Relaxed structures: amorphous SiO2/HfO2 with an oxide layer of 75% Tb and 25% W

Each slab has the added oxide between SiO2 below and HfO2 above. Learned potentials melted, quenched and relaxed it. DFT then relaxed only its middle, for up to 12 steps.

A slab (Hf24O111Si24Tb6W2), relaxed in r2SCAN:
167
Lattice="10.5 0 0 0 10.5 0 0 0 30" pbc="T T F"
O 8.543 4.627 5.441
O 1.223 1.496 5.472
O 0.797 4.043 5.465
O 10.306 6.548 5.463
O 5.775 4.204 5.702
O 3.434 2.932 5.756
O 0.224 9.252 5.801
Si 10.056 5 5.945
Si 1.808 2.898 6.081
Si 1.114 0.074 6.253
Si 7.151 4.893 6.265
O 6.842 6.506 6.297
O 2.092 7.518 6.293
Si 0.482 7.724 6.345
O 2.669 10.062 6.306
O 4.549 8.046 6.603
Si 4.738 3.371 6.659
Si 3.081 8.616 6.941
Si 5.918 7.465 7.234
O 5.706 2.26 7.429
O 0.391 0.531 7.621
O 10.038 4.964 7.576
O 1.788 3.089 7.718
O 7.397 4.171 7.712
O 6.677 8.809 7.716
O 8.363 1.619 7.806
O 4.088 4.281 7.855
O 0.072 7.45 7.92
Si 7.131 2.637 8.196
Si 9.507 0.617 8.429
O 5.611 6.534 8.526
O 2.691 8.867 8.506
O 8.942 9.605 8.533
Si 2.647 4.184 8.591
O 1.87 5.605 8.58
Si 0.286 5.98 8.601
Si 7.537 9.067 9.061
O 4.133 0.351 9.709
O 6.919 2.695 9.795
Si 3.541 9.306 9.807
O 9.8 1.214 9.896
O 7.396 7.693 9.922
O 3.17 3.72 10.021
Si 5.855 7.125 9.991
O 10.181 5.704 10.092
O 4.73 8.27 10.163
O 6.994 10.149 10.185
O 0.97 2.965 10.896
O 5.724 6.035 11.132
Si 10.216 2.03 11.21
O 9.042 3.408 11.241
O 2.796 9.665 11.241
Si 3.787 0.501 11.335
Si 7.416 2.832 11.302
Si 2.493 3.237 11.38
Si 9.625 5.09 11.488
Si 6.732 10.427 11.787
O 3.169 1.862 11.87
O 8.249 5.808 11.884
O 7.452 1.412 12.034
O 5.154 0.185 12.13
O 6.588 3.853 12.193
Si 6.711 5.478 12.279
O 2.584 4.424 12.42
O 10.165 1.268 12.543
O 0.119 5.091 12.715
O 7.304 9.501 12.944
Si 1.54 4.86 13.601
O 6.245 6.037 13.683
Tb 8.905 0.456 14.178
O 2.019 6.187 14.318
O 4.201 3.955 14.509
O 1.306 3.602 14.58
O 2.745 0.727 15.092
Tb 6.076 8.877 15.081
O 0.149 10.184 15.052
W 5.274 5.165 15.187
O 8.821 2.303 15.332
O 4.633 6.936 15.383
O 7.159 0.15 15.601
O 6.742 4.258 15.568
Si 1.421 0.215 15.834
O 7.877 7.745 15.879
O 0.153 7.329 16.041
Tb 3.114 2.61 16.135
Tb 10.361 3.456 16.21
Tb 2.487 6.947 16.249
Tb 6.94 2.166 16.492
O 1.091 1.585 16.793
O 4.838 9.298 16.779
O 4.893 1.648 16.911
O 4.603 4.916 16.927
O 8.811 5.312 16.89
W 9.178 7.122 16.903
O 1.526 4.949 16.966
O 1.769 9.523 16.985
Hf 4.893 0.016 18.218
O 9.15 8.457 18.258
O 6.686 3.727 18.54
O 6.905 1.083 18.554
O 3.087 1.225 18.619
O 10.078 3.595 18.562
O 2.998 6.483 18.618
O 10.126 6.236 18.729
O 6.753 6.26 18.72
O 3.198 3.882 18.803
Hf 1.574 10.405 18.784
O 10.074 0.629 18.901
Hf 1.42 4.94 18.937
Hf 4.942 5.032 18.91
Hf 8.38 4.853 19.007
O 6.358 9.188 19.203
Hf 8.25 10.162 19.179
O 3.489 9.339 19.337
O 1.122 8.746 19.922
Hf 10.165 2.27 20.203
Hf 3.198 2.421 20.243
Hf 6.601 2.373 20.215
Hf 6.732 7.563 20.239
Hf 2.959 7.678 20.201
Hf 10.057 7.576 20.253
O 1.328 3.478 20.407
O 8.407 3.464 20.465
O 5 3.683 20.464
O 4.852 6.593 20.549
O 4.939 1.112 20.617
O 1.446 1.002 20.682
O 8.302 0.98 20.734
O 8.389 6.199 20.671
O 1.341 6.299 20.691
O 8.449 8.778 20.66
O 3.13 2.185 22.343
O 6.635 2.185 22.343
O 10.123 2.188 22.349
O 3.139 7.44 22.349
O 6.634 7.438 22.352
O 10.133 7.44 22.357
O 3.134 4.911 22.534
O 6.633 4.91 22.543
O 10.131 4.914 22.547
O 3.13 10.159 22.542
O 6.633 10.157 22.545
O 10.129 10.16 22.549
Hf 1.379 0.777 22.832
Hf 4.882 0.773 22.826
Hf 8.379 0.777 22.833
Hf 1.384 6.03 22.833
Hf 4.884 6.029 22.831
Hf 8.381 6.03 22.839
Hf 3.132 3.442 23.925
Hf 6.63 3.437 23.93
Hf 10.13 3.442 23.933
Hf 3.132 8.691 23.936
Hf 6.631 8.69 23.939
Hf 10.131 8.693 23.943
O 1.379 2.15 24.3
O 4.882 2.146 24.295
O 8.377 2.147 24.306
O 1.39 7.398 24.308
O 4.883 7.396 24.309
O 8.38 7.397 24.314
O 1.385 4.59 24.355
O 4.878 4.588 24.356
O 8.379 4.589 24.363
O 1.381 9.841 24.363
O 4.881 9.839 24.359
O 8.379 9.841 24.367

A slab (Hf24O111Si24Tb6W2), relaxed in r2SCAN:
167
Lattice="10.5 0 0 0 10.5 0 0 0 30" pbc="T T F"
O 4.267 8.167 5.401
O 4.216 2.88 5.529
O 5.078 5.465 5.454
O 3.462 0.288 5.643
O 9.48 2.924 5.841
O 1.594 2.156 5.923
O 6.843 3.628 5.893
O 1.657 8.867 6.04
Si 5.203 6.975 6.08
Si 3.172 1.799 6.2
Si 5.261 3.991 6.154
O 6.788 7.422 6.182
Si 3.259 9.254 6.151
O 10.28 0.239 6.276
O 8.656 5.58 6.363
O 9.494 8.159 6.412
Si 0.085 1.847 6.472
Si 8.335 3.964 6.468
Si 8.275 7.118 6.844
Si 0.212 9.227 6.763
O 4.516 6.729 7.519
O 3.715 9.208 7.721
O 3.427 1.845 7.811
O 4.916 3.97 7.766
O 8.313 3.641 8.048
O 0.013 2.103 8.073
O 0.502 9.185 8.381
O 8.092 7.309 8.464
Si 3.869 7.798 8.519
Si 4.4 2.756 8.739
Si 9.313 2.744 8.942
O 2.362 7.375 8.947
O 5.733 1.923 9.134
Si 1.065 8.185 9.51
O 8.359 1.613 9.619
O 3.572 3.386 9.946
O 10.32 7.224 9.895
O 4.737 7.897 9.877
Si 8.705 7.188 9.992
O 9.998 3.667 10.082
Si 6.909 2.019 10.224
O 6.931 3.564 10.634
O 8.348 5.762 10.673
O 1.504 9.092 10.758
O 8.11 8.291 11.048
O 5.785 5.802 11.162
Si 3.065 2.776 11.337
Si 4.938 7.166 11.303
O 1.466 2.541 11.38
Si 0.356 3.789 11.431
Si 7.142 4.961 11.363
O 6.618 1.127 11.519
O 1.264 5.172 11.457
O 3.826 1.393 11.605
O 3.493 6.671 11.891
O 5.756 8.18 12.259
O 3.358 3.982 12.417
Si 2.578 5.44 12.371
Si 1.432 9.296 12.356
Si 7.374 8.392 12.526
O 10.136 3.532 12.826
O 2.975 9.661 12.832
O 7.446 4.604 12.914
O 0.458 10.441 12.855
Si 3.691 0.592 13.035
O 0.989 7.86 13.008
Si 6.679 0.752 13.078
O 7.563 9.9 13.165
O 5.188 0.44 13.635
O 7.863 7.325 13.611
Tb 0.472 1.8 13.846
O 2.807 1.607 13.932
O 7.279 2.037 13.939
O 2.243 5.561 13.974
Si 6.861 3.653 14.084
O 5.302 3.81 14.246
Hf 1.123 7.082 14.751
Tb 3.311 3.555 14.958
O 9.754 8.432 15.261
O 9.51 0.979 15.416
O 7.589 4.176 15.473
Tb 8.204 6.387 15.502
O 2.022 8.487 15.736
O 1.403 2.592 15.794
O 0.013 5.866 15.952
O 7.396 10.351 16.139
W 9.251 9.857 16.205
O 3.285 6.259 16.413
O 4.401 9.238 16.69
O 6.599 7.26 16.805
Tb 7.754 2.292 16.874
O 4.425 3.258 16.856
W 3.18 7.947 17.117
O 0.156 10.322 17.347
O 9.712 3.124 17.456
Hf 6.303 9.219 17.45
Hf 0.966 1.916 17.577
Tb 5.264 5.363 17.592
O 8.588 8.878 17.729
Hf 10.462 4.943 17.753
O 8.663 5.779 17.901
O 6.641 3.564 18.326
O 2.809 1.192 18.425
O 1.544 3.682 18.386
O 4.351 7.326 18.429
O 1.944 8.217 18.435
O 5.762 0.679 18.452
O 8.345 0.91 18.6
Hf 4.519 2.348 18.614
O 4.055 4.344 19.215
Hf 8.042 7.057 19.276
O 6.589 8.65 19.355
Hf 9.713 9.998 19.353
O 0.392 1.244 19.504
O 0.8 5.747 19.509
O 6.184 5.968 19.612
O 9.839 7.876 19.68
Hf 2.328 4.421 20.132
Hf 7.08 0.985 20.172
Hf 2.111 0.616 20.323
Hf 6.892 4.136 20.312
Hf 1.277 7.641 20.295
O 5.621 2.47 20.43
Tb 4.947 7.717 20.474
O 0.785 9.578 20.598
O 2.817 2.516 20.777
O 8.186 2.611 20.756
O 8.338 5.771 20.78
O 2.995 6.302 20.801
O 3.357 9.458 20.755
O 8.336 9.945 20.795
O 1.715 0.81 22.428
O 6.964 0.807 22.429
O 1.715 4.308 22.43
O 6.962 4.309 22.43
O 1.714 7.809 22.427
O 6.965 7.805 22.427
O 4.242 0.809 22.629
O 9.495 0.806 22.628
O 4.242 4.312 22.628
O 9.492 4.303 22.629
O 4.243 7.809 22.626
O 9.493 7.806 22.626
Hf 3.132 2.56 22.913
Hf 8.382 2.554 22.914
Hf 3.131 6.061 22.913
Hf 8.382 6.056 22.913
Hf 3.132 9.558 22.913
Hf 8.383 9.557 22.913
Hf 0.471 0.804 24.016
Hf 5.717 0.807 24.015
Hf 0.468 4.303 24.015
Hf 5.717 4.309 24.016
Hf 0.467 7.805 24.014
Hf 5.72 7.807 24.014
O 1.766 2.556 24.386
O 4.572 2.561 24.441
O 7.012 2.557 24.385
O 9.825 2.554 24.441
O 1.766 6.059 24.387
O 4.575 6.061 24.44
O 7.016 6.06 24.387
O 9.825 6.055 24.438
O 1.766 9.556 24.386
O 4.574 9.557 24.44
O 7.015 9.56 24.384
O 9.825 9.555 24.44

A slab (Hf24O111Si24Tb6W2), relaxed in r2SCAN:
167
Lattice="10.5 0 0 0 10.5 0 0 0 30" pbc="T T F"
O 6.141 0.869 5.468
O 5.346 5.989 5.646
O 4.824 8.987 5.589
O 6.362 3.542 5.695
O 8.602 1.873 5.755
O 3.577 0.885 6.088
Si 7.016 2.098 6.095
Si 4.957 0.007 6.196
O 0.947 1.643 6.229
O 10.083 3.88 6.218
O 1.465 5.712 6.322
O 9.335 6.486 6.279
Si 5.143 7.518 6.256
Si 9.977 2.309 6.564
Si 5.979 4.816 6.624
O 6.708 7.78 6.736
Si 10.425 5.354 6.774
Si 2.174 0.802 6.909
O 1.809 9.721 6.881
O 3.753 7.246 7.119
Si 7.979 6.825 7.154
O 7.331 5.355 7.344
Si 2.366 6.455 7.473
O 6.782 2.084 7.708
O 5.356 10.391 7.794
O 5.014 4.557 7.905
O 1.222 7.476 8.018
O 9.706 1.882 8.11
Si 1.21 9.049 8.228
O 10.347 5.186 8.39
O 2.41 1.189 8.505
O 8.545 7.534 8.474
O 10.334 9.829 8.504
Si 6.513 0.741 8.565
O 2.702 5.34 8.6
O 7.905 10.429 8.583
Si 9.359 0.531 8.944
Si 4.13 4.897 9.221
O 2.176 9.309 9.506
Si 2.48 0.352 9.887
Si 0.213 5.336 9.954
O 6.234 1 10.142
O 4.101 3.591 10.143
Si 8.456 7.118 10.056
O 4.561 6.162 10.16
O 9.389 1.03 10.481
O 9.259 5.79 10.521
O 6.976 6.626 10.482
O 3.864 0.478 10.588
O 0.767 3.946 10.565
O 1.176 6.491 10.629
O 9.031 8.421 10.834
O 1.426 0.858 10.974
Si 5.683 6.19 11.323
Si 5.217 0.745 11.408
Si 10.491 1.036 11.66
Si 4.274 3.514 11.759
Si 1.147 3.702 12.149
O 5.377 4.749 12.125
O 5.07 2.197 12.185
O 2.754 3.527 12.322
Si 1.252 6.678 12.255
Si 9.473 8.758 12.371
O 0.174 2.426 12.496
O 5.336 10.098 12.48
O 5.756 7.226 12.581
O 10.126 10.233 12.557
O 2.658 7.208 12.741
O 0.054 7.638 12.84
O 0.761 5.164 12.858
O 8.117 8.652 13.222
Tb 4.099 8.62 13.603
Si 7.024 7.587 13.707
O 7.718 6.167 14.02
O 4.104 4.24 14.635
Tb 6.247 4.593 14.603
O 7.962 3.218 14.85
Tb 9.675 4.899 14.838
O 6.034 8.223 14.783
O 0.713 3.412 14.935
O 3.324 8.432 15.612
O 6.819 0.741 16.097
W 7.583 2.239 16.45
O 5.868 3.216 16.355
W 3.937 4.148 16.426
O 10.181 6.263 16.372
O 10.123 9.176 16.385
O 5.546 5.717 16.47
Tb 1.271 7.819 16.53
O 9.369 1.426 16.646
O 2.824 2.773 16.601
Hf 0.585 2.758 16.715
O 2.801 5.526 16.72
Tb 5.187 7.943 16.802
O 9.37 3.878 16.887
Hf 9.906 10.279 17.904
O 1.037 1.255 18.205
O 1.04 4.159 18.194
O 7.379 2.172 18.334
Hf 9.779 5.368 18.293
O 7.025 7.43 18.308
O 1.408 9.246 18.263
O 4.37 4.281 18.388
O 4.551 9.532 18.392
O 7.878 9.952 18.436
O 4.416 1.522 18.596
O 7.828 4.856 18.585
O 0.968 6.716 18.583
O 4.226 6.881 18.602
Hf 6.062 5.615 18.824
Hf 2.792 0.216 18.905
Hf 6.166 0.38 18.951
Hf 2.628 5.502 18.954
O 9.802 9.34 19.784
Hf 7.911 8.31 19.921
Tb 0.801 2.749 20.038
O 9.682 4.225 20.037
Hf 4.405 2.916 20.101
Hf 7.972 3.169 20.128
Hf 0.884 8.134 20.07
Hf 4.448 8.214 20.156
O 2.717 4.073 20.299
O 6.061 4.114 20.274
O 9.511 6.931 20.354
O 2.721 9.335 20.361
O 6.162 9.399 20.358
O 2.688 1.461 20.501
O 9.377 1.67 20.483
O 6.135 1.577 20.562
O 2.613 6.797 20.561
O 6.049 6.8 20.553
O 0.842 2.732 22.204
O 4.336 2.734 22.202
O 7.844 2.731 22.201
O 0.841 7.981 22.199
O 4.336 7.984 22.199
O 7.844 7.982 22.197
O 0.845 0.205 22.394
O 4.344 0.209 22.393
O 7.845 0.207 22.395
O 0.847 5.454 22.395
O 4.344 5.458 22.394
O 7.846 5.456 22.389
Hf 2.594 1.326 22.687
Hf 6.095 1.324 22.685
Hf 9.596 1.323 22.687
Hf 2.594 6.575 22.686
Hf 6.096 6.573 22.68
Hf 9.597 6.573 22.682
Hf 0.845 3.988 23.788
Hf 4.344 3.991 23.785
Hf 7.846 3.99 23.782
Hf 0.844 9.237 23.784
Hf 4.343 9.24 23.783
Hf 7.845 9.236 23.782
O 6.095 7.947 24.148
O 2.593 2.698 24.159
O 6.094 2.699 24.153
O 9.595 2.696 24.157
O 2.597 5.141 24.215
O 6.098 5.139 24.209
O 9.594 5.139 24.211
O 2.592 7.948 24.155
O 9.594 7.945 24.151
O 2.595 10.39 24.213
O 6.094 10.388 24.212
O 9.595 10.386 24.214

A slab (Hf24O111Si24Tb6W2), relaxed in r2SCAN:
167
Lattice="10.5 0 0 0 10.5 0 0 0 30" pbc="T T F"
O 1.266 4.502 5.415
O 0.423 7.21 5.524
O 9.204 5.132 5.592
O 2.024 1.841 5.741
O 6.231 4.824 5.78
O 7.524 7.031 5.849
O 1.295 9.807 5.809
O 6.347 9.361 5.93
Si 0.225 5.643 5.98
O 9.134 9.117 5.963
O 3.734 3.728 6.124
Si 2.143 3.384 6.244
Si 7.704 5.474 6.187
Si 0.193 8.676 6.249
O 3.873 10.435 6.332
Si 7.675 8.526 6.41
Si 2.305 0.413 6.474
Si 4.957 4.532 6.809
Si 5.14 9.681 7.005
O 4.251 5.845 7.447
O 0.579 5.734 7.574
O 7.866 5.01 7.735
O 4.654 8.32 7.745
O 1.551 3.405 7.786
O 0.396 8.59 7.84
O 5.615 3.677 8.026
O 7.579 8.41 8.036
O 2.048 0.667 8.058
O 5.914 10.472 8.207
O 7.849 2.363 8.475
Si 4.088 7.032 8.535
Si 7.139 3.821 8.555
Si 1.022 4.642 8.698
O 2.556 7.418 8.885
O 10.288 1.264 8.966
Si 7.001 9.549 9.03
Si 1.189 8.236 9.188
Si 1.207 0.635 9.407
Si 8.779 1.485 9.48
O 8.165 0.016 9.566
O 10.181 4.647 9.65
O 2.163 4.858 9.891
O 4.881 6.685 9.887
O 0.085 7.303 9.947
O 1.292 9.616 9.993
O 7.003 4.221 10.105
O 6.469 8.829 10.351
O 1.853 1.482 10.598
Si 10.061 5.96 10.658
O 8.893 2.171 10.929
O 8.561 5.977 11.235
Si 7.338 4.933 11.491
Si 2.111 5.157 11.525
Si 4.822 6.672 11.511
O 0.649 5.793 11.853
O 3.362 6.107 11.905
Si 6.177 9.274 11.882
O 5.752 0.308 11.994
Si 2.538 1.118 12.021
O 3.899 2.032 12.046
O 6.039 5.731 12.045
O 4.993 8.147 12.218
Si 8.749 2.471 12.492
O 3.017 10.167 12.492
O 7.743 3.791 12.602
O 2.118 3.935 12.572
O 7.463 9.091 12.843
O 10.058 3.266 13.104
O 8.498 1.07 13.241
O 1.435 1.533 13.167
W 4.915 1.308 13.497
Si 1.152 3.064 13.535
O 1.55 7.956 13.745
O 9.843 9.346 13.772
Si 8.371 10.031 13.826
O 9.211 6.721 13.918
O 6.27 2.216 14.144
Hf 3.334 8.938 14.168
O 4.974 10.26 14.466
O 3.666 2.076 14.571
W 10.482 7.749 14.589
O 4.227 7.392 14.799
Tb 9.347 4.666 14.934
O 1.104 3.545 15.08
O 7.818 9.996 15.342
O 0.659 6.22 15.555
O 8.735 2.656 15.735
O 2.705 9.681 15.91
O 7.44 5.187 15.957
Tb 5.504 6.286 16.04
O 10.021 8.505 16.247
Tb 6.953 1.477 16.272
O 0.624 0.745 16.483
Tb 2.861 1.513 16.496
O 3.663 5.024 16.706
Hf 1.609 4.926 16.86
O 6.257 8.217 17.002
Hf 10.165 2.363 17.112
O 9.918 4.5 17.165
O 4.954 1.034 17.319
Hf 8.12 8.857 17.322
Hf 1.061 9.524 17.486
O 1.636 3.015 17.622
O 8.255 0.319 17.74
Hf 7.793 4.787 17.834
Tb 4.268 9.297 17.774
O 6.912 2.983 18.102
O 2.248 8.022 18.083
O 5.952 5.606 18.179
O 8.627 6.802 18.173
O 2.424 0.24 18.372
O 2.132 5.474 18.702
Hf 4.19 4.865 18.757
O 10.108 9.157 18.837
O 9.642 2.203 18.932
O 4.122 3.004 19.084
O 5.716 10.028 19.187
Hf 5.609 1.499 19.371
O 7.851 9.026 19.594
Hf 9.086 0.452 19.732
O 4.203 8.153 19.761
Tb 2.159 1.873 19.9
Hf 2.348 7.103 19.906
Hf 9.112 7.47 19.983
O 0.435 6.728 20.449
O 0.422 0.706 20.543
O 4.024 0.99 20.543
O 7.342 1.113 20.479
O 3.837 5.829 20.473
Hf 6.006 8.481 20.468
O 7.32 6.753 20.551
O 2.178 4.581 22.112
O 5.681 4.573 22.115
O 9.178 4.576 22.112
O 2.173 9.827 22.112
O 5.679 9.824 22.117
O 9.169 9.827 22.115
O 5.678 1.848 22.32
O 2.178 1.851 22.313
O 9.176 1.852 22.316
O 2.176 7.104 22.298
O 5.675 7.098 22.305
O 9.173 7.101 22.302
Hf 0.425 0.737 22.601
Hf 3.926 0.737 22.608
Hf 7.427 0.734 22.609
Hf 0.424 5.986 22.59
Hf 3.924 5.984 22.596
Hf 7.425 5.982 22.596
Hf 2.178 3.323 23.698
Hf 5.68 3.319 23.702
Hf 9.18 3.322 23.7
Hf 2.174 8.567 23.691
Hf 5.676 8.565 23.696
Hf 9.174 8.566 23.694
O 0.429 2.171 24.129
O 3.927 2.171 24.134
O 7.429 2.169 24.136
O 0.427 4.612 24.063
O 3.925 4.611 24.067
O 7.43 4.61 24.07
O 0.426 7.416 24.117
O 3.922 7.415 24.122
O 7.425 7.413 24.122
O 0.421 9.856 24.066
O 3.921 9.855 24.07
O 7.423 9.854 24.075

A slab (Hf24O111Si24Tb6W2), relaxed in r2SCAN:
167
Lattice="10.5 0 0 0 10.5 0 0 0 30" pbc="T T F"
O 4.432 2.27 5.37
O 1.666 3.479 5.487
O 6.175 0.134 5.655
O 9.395 3.806 5.714
O 7.003 2.709 5.788
O 8.606 9.774 6.039
Si 5.783 1.675 6.097
Si 3.135 2.977 6.103
O 7.207 5.324 6.33
O 6.801 7.912 6.312
Si 0.353 3.848 6.438
Si 7.929 3.869 6.441
O 0.163 8.031 6.362
Si 7.053 9.508 6.481
O 0.58 0.2 6.595
O 3.737 4.37 6.668
O 2.503 6.864 6.815
Si 10.016 9.482 6.778
O 2.725 1.775 7.108
O 0.433 5.36 7.055
Si 6.63 6.561 7.217
Si 0.928 6.899 7.268
Si 3.577 5.791 7.414
O 5.041 6.431 7.505
Si 1.262 1.297 7.598
O 0.365 2.667 7.585
O 5.627 1.62 7.731
O 8.175 3.65 8.027
O 6.676 9.743 8.054
O 9.646 9.429 8.347
O 7.392 6.573 8.662
Si 6.426 0.661 8.789
O 2.892 5.455 8.845
O 0.65 7.372 8.823
O 1.536 0.612 9.027
O 7.923 1.244 9.052
Si 8.219 2.78 9.374
Si 10.223 8.506 9.54
Si 8.089 6.556 10.137
O 5.663 0.386 10.151
O 9.609 2.895 10.216
O 8.968 7.889 10.319
O 6.97 3.193 10.359
O 9.108 5.332 10.446
O 4.915 5.383 10.417
Si 3.361 5.818 10.363
O 3.167 9.97 10.381
Si 1.652 0.013 10.496
O 0.569 9.335 10.638
O 3.306 7.387 10.805
Si 4.468 0.01 11.117
Si 9.551 4.063 11.357
O 7.037 6.514 11.35
O 2.618 5.001 11.549
O 1.589 1.024 11.761
Si 5.718 5.702 11.789
O 4.143 1.369 11.981
Si 6.928 3.072 11.989
O 4.814 9.284 12.142
O 0.329 4.321 12.254
Si 3.853 7.898 12.283
O 8.437 3.565 12.437
O 5.961 4.275 12.503
O 6.85 1.625 12.677
O 4.866 6.697 12.745
Si 2.703 1.49 12.863
Si 1.81 4.508 12.855
O 2.409 3.041 13.34
O 2.646 8.107 13.295
O 10.294 1.312 14.046
O 3.128 0.645 14.132
Tb 5.391 0.609 14.118
O 1.814 5.324 14.264
Tb 8.296 2.071 14.597
O 5.83 2.722 14.762
O 8.842 4.368 14.839
O 5.099 8.836 14.812
Tb 1.637 7.588 15.075
O 7.426 0.017 15.154
Si 0.342 0.651 15.388
O 5.454 5.922 15.479
O 0.208 9.469 15.472
Tb 2.14 3.511 15.944
O 10.182 6.614 16.031
W 5.306 7.629 16.045
O 1.504 1.503 16.114
Hf 5.856 3.868 16.302
W 9.257 5.094 16.378
O 3.404 7.366 16.432
O 7.165 7.973 16.358
Hf 8.627 9.579 16.419
O 9.612 0.95 16.487
O 7.377 2.558 16.703
O 4.095 3.062 16.808
O 10.457 3.835 16.866
O 7.489 5.21 16.921
O 5.225 8.322 17.892
O 9.17 8.337 18.2
O 8.112 10.487 18.166
O 2.064 3.268 18.251
O 5.284 0.634 18.387
Tb 0.241 1.951 18.363
O 9.299 5.708 18.45
O 1.869 5.928 18.404
O 5.142 5.852 18.353
O 1.788 8.468 18.395
Hf 7.101 1.728 18.482
Tb 7.237 6.986 18.487
O 2.127 0.711 18.57
Hf 3.514 7.234 18.612
Hf 3.701 2.022 18.716
O 5.741 3.211 18.779
Hf 0.248 7.216 18.871
O 8.602 2.828 19.158
Hf 1.938 4.526 19.919
Hf 5.403 9.829 19.948
Hf 5.254 4.707 19.992
O 3.714 8.667 20.041
Hf 8.846 9.684 19.969
Hf 1.887 9.841 19.958
Hf 9.129 4.475 20.064
O 7.079 8.573 20.06
O 0.01 0.557 20.224
O 0.322 3.396 20.154
O 3.645 3.405 20.218
O 7.184 5.519 20.322
O 0.101 8.566 20.337
O 7.133 0.677 20.438
O 3.6 5.981 20.41
O 3.741 0.68 20.482
O 0.227 5.915 20.491
O 1.903 4.739 22.097
O 5.402 4.741 22.095
O 8.912 4.74 22.097
O 1.904 9.989 22.096
O 5.406 9.993 22.096
O 8.912 9.989 22.097
O 1.904 2.017 22.293
O 5.4 2.02 22.289
O 8.901 2.017 22.294
O 1.9 7.267 22.296
O 5.4 7.268 22.293
O 8.898 7.266 22.295
Hf 0.152 0.904 22.58
Hf 3.651 0.905 22.58
Hf 7.15 0.907 22.581
Hf 0.149 6.154 22.583
Hf 3.649 6.156 22.582
Hf 7.148 6.156 22.583
Hf 1.903 3.49 23.681
Hf 5.401 3.491 23.68
Hf 8.904 3.491 23.681
Hf 1.901 8.741 23.682
Hf 5.401 8.742 23.681
Hf 8.901 8.74 23.682
O 0.153 2.344 24.104
O 3.653 2.345 24.106
O 7.149 2.346 24.105
O 0.154 4.785 24.056
O 3.651 4.787 24.054
O 7.152 4.785 24.052
O 0.148 7.594 24.106
O 3.652 7.596 24.107
O 7.147 7.594 24.109
O 0.153 10.034 24.054
O 3.651 10.036 24.053
O 7.153 10.036 24.051
